Relaxed point defects in Ag2GeTeS2 (Imm2)

Each is one defect in a periodic cell, named by the atoms that it adds and removes. Nearby atoms may have rearranged, and its site needn't be the most stable one. Unless it was free, the lattice is the bulk crystal's, which may come from another functional.

One interstitial H atom (Ag16Ge8HS16Te8, charge +1), loosely relaxed in r2SCAN+rVV10:
49
Lattice="8.2264 0 -6.0651 -8.2264 0 -6.0651 0 11.9381 0" pbc="T T T"
Ge 0.01 11.81 -11.813
S 0.176 1.883 -10.681
S 0.022 10.018 -10.569
Te -0.016 5.998 -10.323
H -1.032 1.789 -10.037
Ag -2.031 9.794 -9.166
Ag 2.079 9.755 -9.137
Ag 2.143 2.115 -8.979
Ag -2.816 2.227 -8.574
Ge -2.066 6.012 -8.623
Ge 2.054 5.981 -8.646
S 6.167 4.076 -7.565
S -6.193 4.091 -7.508
S 2.014 4.098 -7.503
S -6.14 7.876 -7.5
S -2.061 7.913 -7.521
S 2.062 7.862 -7.505
S 6.136 7.854 -7.487
Te 6.156 0.039 -7.356
S -1.984 4.185 -7.385
Te -6.127 11.919 -7.338
Te -2.04 11.883 -7.278
Te 2.06 11.878 -7.294
Ag 4.112 3.906 -6.17
Ag -4.13 3.806 -6.106
Ag -0.005 8.138 -6.107
Ag -4.092 8.077 -6.046
Ag 4.086 8.078 -6.024
Ag 0.077 3.836 -5.932
Ge 0.029 0.012 -5.571
Ge -4.101 11.89 -5.582
Ge 4.128 11.914 -5.616
S 4.171 1.944 -4.587
S -4.144 1.876 -4.499
S -4.087 10.013 -4.454
S -0.015 10.042 -4.48
S 4.118 10.05 -4.463
S 0.071 1.877 -4.411
Te -4.123 5.941 -4.277
Te 4.112 5.935 -4.252
Te 0.008 6.04 -4.263
Ag -2.064 2.19 -3.147
Ag 2.035 9.762 -3.076
Ag 2.195 2.159 -3.033
Ag -2.028 9.784 -2.999
Ge -2.063 5.993 -2.594
Ge 2.052 5.992 -2.568
Ag 0 8.071 -0.059
Ag -0.048 3.96 -0.039

One interstitial H atom (Ag16Ge8HS16Te8, charge -1), loosely relaxed in r2SCAN+rVV10:
49
Lattice="8.2264 0 -6.0651 -8.2264 0 -6.0651 0 11.9381 0" pbc="T T T"
Ag -0.017 3.886 -11.969
Ge 0.05 0.051 -11.752
S -0.038 10.071 -10.634
S 0.041 1.874 -10.511
Te 0.032 6.103 -10.33
Ag -2.064 2.191 -9.156
Ag 2.196 2.168 -9.169
H 4.078 8.245 -9.068
Ag -2.043 9.936 -9.089
Ag 1.772 9.82 -8.95
Ge -2.078 6.033 -8.691
Ge 2.038 5.916 -8.588
S -1.966 4.144 -7.56
S -6.029 7.929 -7.572
S -2.231 7.924 -7.572
S 1.951 4.017 -7.47
S 6.23 4.022 -7.473
S 1.988 7.76 -7.38
S 6.22 7.777 -7.401
Te -6.124 0.108 -7.329
Te -2.146 0.101 -7.319
Te 2.032 0.065 -7.318
Te 6.153 0.066 -7.314
Ag -4.137 3.673 -6.516
Ag 4.094 3.756 -6.199
Ag -0.195 8.2 -6.206
Ag 4.113 8.08 -6.042
Ag -0.038 3.902 -5.9
Ag -4.133 7.813 -5.873
Ge -0.09 0.061 -5.684
Ge 4.092 11.925 -5.63
Ge -4.137 11.751 -5.373
S -4.133 1.988 -4.681
S -0.001 10.078 -4.571
S 4.093 1.89 -4.498
S 4.094 10.047 -4.49
S -0.081 1.885 -4.444
Te 4.095 5.879 -4.314
Te -0.065 6.119 -4.266
Te -4.131 5.561 -4.187
S -4.142 9.286 -3.834
Ag -2.238 2.161 -3.098
Ag 2.023 2.208 -3.091
Ag 2.007 9.933 -3.031
Ag -1.837 9.84 -2.918
Ge 2.042 6.04 -2.627
Ge -2.069 5.923 -2.524
S 1.918 4.155 -1.49
Ag 0.162 8.18 -0.127

One interstitial H atom (Ag16Ge8HS16Te8, charge -3), loosely relaxed in r2SCAN+rVV10:
49
Lattice="8.2264 0 -6.0651 -8.2264 0 -6.0651 0 11.9381 0" pbc="T T T"
Ge -0.665 0.009 -11.065
S 0.144 1.994 -10.471
S 0.121 9.962 -10.441
H -1.979 0.012 -10.247
Te -0.135 5.985 -10.206
Ag -1.939 2.39 -9.081
Ag 2.223 9.778 -9.059
Ag 2.215 2.149 -9.028
Ag -1.94 9.585 -9.018
Ge 2.018 5.96 -8.687
Ge -2.116 5.987 -8.509
S 2.133 4.098 -7.468
S 6.305 4.162 -7.473
S 2.2 7.836 -7.489
S 6.385 7.845 -7.383
Te -2.046 0.017 -7.325
Te 6.271 0.049 -7.328
S -2.093 4.115 -7.324
S -2.103 7.834 -7.293
Te 2.081 11.922 -7.288
Te -6.233 11.902 -7.128
Ag -4.275 3.553 -6.196
Ag 4.263 3.825 -6.116
Ag -8.111 3.916 -6.055
Ag 0.148 8.092 -6.073
Ag 4.304 8.14 -6.085
Ag 0.097 3.845 -6.011
Ag -7.974 8.056 -6.031
Ag -4.269 8.207 -6.023
Ge 4.181 0.011 -5.672
Ge -4.134 11.904 -5.661
Ge -0.017 11.93 -5.623
Te -4.96 5.854 -4.837
S -4.011 1.817 -4.453
S 0.061 1.862 -4.475
S 4.187 1.901 -4.514
S 0.025 10.05 -4.494
S 4.206 10.069 -4.503
S -3.979 10.067 -4.438
Te -0.043 5.993 -4.292
Te 4.159 5.972 -4.265
Ag 2.144 10.064 -3.081
Ag 2.167 1.845 -3.026
Ag -1.985 2.314 -3.024
Ag -1.977 9.693 -2.924
Ge 1.998 5.97 -2.725
Ge -2.381 6.052 -2.678
S 1.991 4.002 -1.685
S 2.076 7.934 -1.685

One interstitial H atom (Ag16Ge8HS16Te8, charge -2, atomic moments summing to 0.7 μB), loosely relaxed in r2SCAN+rVV10:
49
Lattice="8.2264 0 -6.0651 -8.2264 0 -6.0651 0 11.9381 0" pbc="T T T"
Ag -0.029 3.881 -12.031
Ge 0.067 0.071 -11.72
S 0.087 1.909 -10.503
S 0.014 10.137 -10.534
Te -0.028 6.046 -10.292
Ag -2.03 2.221 -9.175
Ag 2.254 2.196 -9.146
Ag -2.074 9.914 -9.106
Ag 1.932 9.842 -8.955
Ge -2.117 6.052 -8.678
Ge 2.031 5.909 -8.627
S -6.062 7.945 -7.637
S 6.205 4.122 -7.468
S -1.987 4.153 -7.544
S -2.208 7.939 -7.542
S 1.964 4.031 -7.445
S 2.015 7.768 -7.412
Te -6.13 0.068 -7.322
Te -2.139 0.104 -7.347
Te 2.046 0.082 -7.295
Te 6.174 0.145 -7.285
S 6.374 7.847 -7.205
Ag -4.173 3.506 -6.635
Ag 4.115 3.799 -6.154
Ag -0.141 8.113 -6.148
Ag 4.147 8.137 -6.109
Ag -7.888 8.18 -5.985
Ag -0.031 3.88 -5.908
Ag -4.181 7.788 -5.92
Ge -0.103 0.044 -5.686
Ge 4.108 0.014 -5.628
Ge -4.108 11.671 -5.386
S -4.11 1.906 -4.696
S -0.08 10.069 -4.575
S 4.097 1.901 -4.477
S 4.07 10.073 -4.492
S -0.118 1.863 -4.445
Te -4.452 5.455 -4.443
Te 4.078 5.946 -4.317
Te -0.11 6.077 -4.253
S -4.032 9.203 -3.848
Ag 1.99 2.151 -3.116
Ag -2.266 2.301 -3.087
H -4.033 8.127 -3.055
Ag 1.939 9.946 -3.087
Ge 1.983 6.038 -2.679
Ag -1.798 9.823 -2.749
Ge -2.25 6.084 -2.519
S 1.883 4.129 -1.562

One interstitial H atom (Ag16Ge8HS16Te8, atomic moments summing to 0.7 μB), loosely relaxed in r2SCAN+rVV10:
49
Lattice="8.2264 0 -6.0651 -8.2264 0 -6.0651 0 11.9381 0" pbc="T T T"
Ge -0.101 11.763 -11.749
S 0.235 1.941 -10.589
S 0.094 9.947 -10.44
Te -0.008 5.993 -10.301
H -0.965 1.904 -9.933
Ag -2.02 9.766 -9.151
Ag 2.173 2.118 -8.953
Ag 2.149 9.768 -9.032
Ag -2.815 2.189 -8.594
Ge -2.058 5.987 -8.608
Ge 2.055 5.972 -8.612
Te 5.944 0.024 -7.543
S -6.221 4.09 -7.542
S 2.026 4.098 -7.46
S -6.183 7.881 -7.529
S -2.092 7.88 -7.494
S 6.169 7.87 -7.516
S -1.995 4.15 -7.385
S 2.111 7.834 -7.447
Te -6.137 0.02 -7.333
Te -2.029 11.868 -7.276
Te 2.028 11.903 -7.266
Ag 4.157 3.903 -6.191
Ag -0.005 8.172 -6.152
Ag -4.168 3.816 -6.135
Ag 8.183 3.915 -6.076
Ag -4.159 8.051 -6.064
Ag 4.168 8.09 -5.999
Ag 0.057 3.819 -5.922
Ge 4.144 11.908 -5.677
Ge 0.015 0.012 -5.568
Ge -4.143 11.898 -5.641
S 4.211 1.936 -4.628
S -4.162 1.885 -4.547
S -4.137 10.009 -4.521
S 0.003 10.037 -4.48
S 4.139 10.07 -4.467
S 0.08 1.869 -4.393
Te -4.135 5.931 -4.264
Te 0.003 6.055 -4.295
Te 4.13 5.925 -4.247
Ag -2.084 2.222 -3.188
Ag 2.256 2.152 -3.064
Ag -2.071 9.739 -3.101
Ag 2.062 9.824 -3.049
Ge -2.049 5.997 -2.6
Ge 2.041 5.995 -2.587
S -2.024 4.08 -1.516
Ag -0.009 8.125 -0.019

One Te vacancy (Ag24Ge12S24Te11), relaxed in r2SCAN+rVV10:
71
Lattice="0 0 12.1302 12.3397 0 0 -12.3397 11.9381 -18.1954" pbc="T T T"
Ge -8.233 11.927 -17.698
Ge -4.106 11.927 -17.698
Ag 0 8.397 -12.474
Ag -8.135 8.063 -12.002
Ag -4.205 8.063 -12.002
Ge 0 11.916 -11.631
S 0 9.984 -10.548
S -8.255 10.079 -10.48
S -4.085 10.079 -10.48
Ag -2.023 9.692 -9.069
Ag 2.023 9.692 -9.069
Ag -6.17 9.767 -9.111
Ge -1.646 5.969 -8.773
Ge 1.646 5.969 -8.773
Ge -6.17 5.969 -8.649
S -2.045 7.789 -7.474
S 2.045 7.789 -7.474
S -6.17 7.852 -7.479
Te -10.288 11.909 -7.256
Te -2.051 11.909 -7.256
Ag -8.24 8.102 -6.089
Ag -4.1 8.102 -6.089
Ag 0 8.209 -6.128
S -8.245 10.031 -4.451
S -4.095 10.031 -4.451
S 0 10.085 -4.413
Te -4.119 5.969 -4.234
Te 0 5.969 -4.232
Te 4.119 5.969 -4.234
Ag 6.17 2.141 -3.053
Ag -6.17 9.797 -3.053
Ag -2.061 2.153 -2.97
Ag 2.061 2.153 -2.97
Ag -2.061 9.785 -2.97
Ag 2.061 9.785 -2.97
Ge -2.06 5.969 -2.555
Ge 2.06 5.969 -2.555
Ge -6.17 5.969 -2.536
S -2.146 4.109 -1.377
S 2.146 4.109 -1.377
S 6.17 4.068 -1.427
S -2.146 7.829 -1.377
S 2.146 7.829 -1.377
S -6.17 7.87 -1.427
Ag 0 3.541 -0.344
Ag 4.205 3.875 0.129
Ag 8.135 3.875 0.129
Ge 0 0.023 0.499
S 0 1.954 1.582
S 4.085 1.859 1.65
S 8.255 1.859 1.65
Te -4.03 5.969 1.927
Te 4.03 5.969 1.927
Ag 6.17 2.171 3.019
Ag -2.023 2.246 3.061
Ag 2.023 2.246 3.061
S -2.045 4.149 4.656
S 2.045 4.149 4.656
S 6.17 4.086 4.651
Te 2.051 0.03 4.875
Te 6.17 0.001 4.882
Te 10.288 0.03 4.875
Ag 0 3.73 6.003
Ag 4.1 3.836 6.041
Ag 8.24 3.836 6.041
Ge 4.106 0.011 6.562
Ge 8.233 0.011 6.562
S 0 1.853 7.717
S 4.095 1.907 7.679
S 8.245 1.907 7.679
Te 6.17 -0.001 10.947
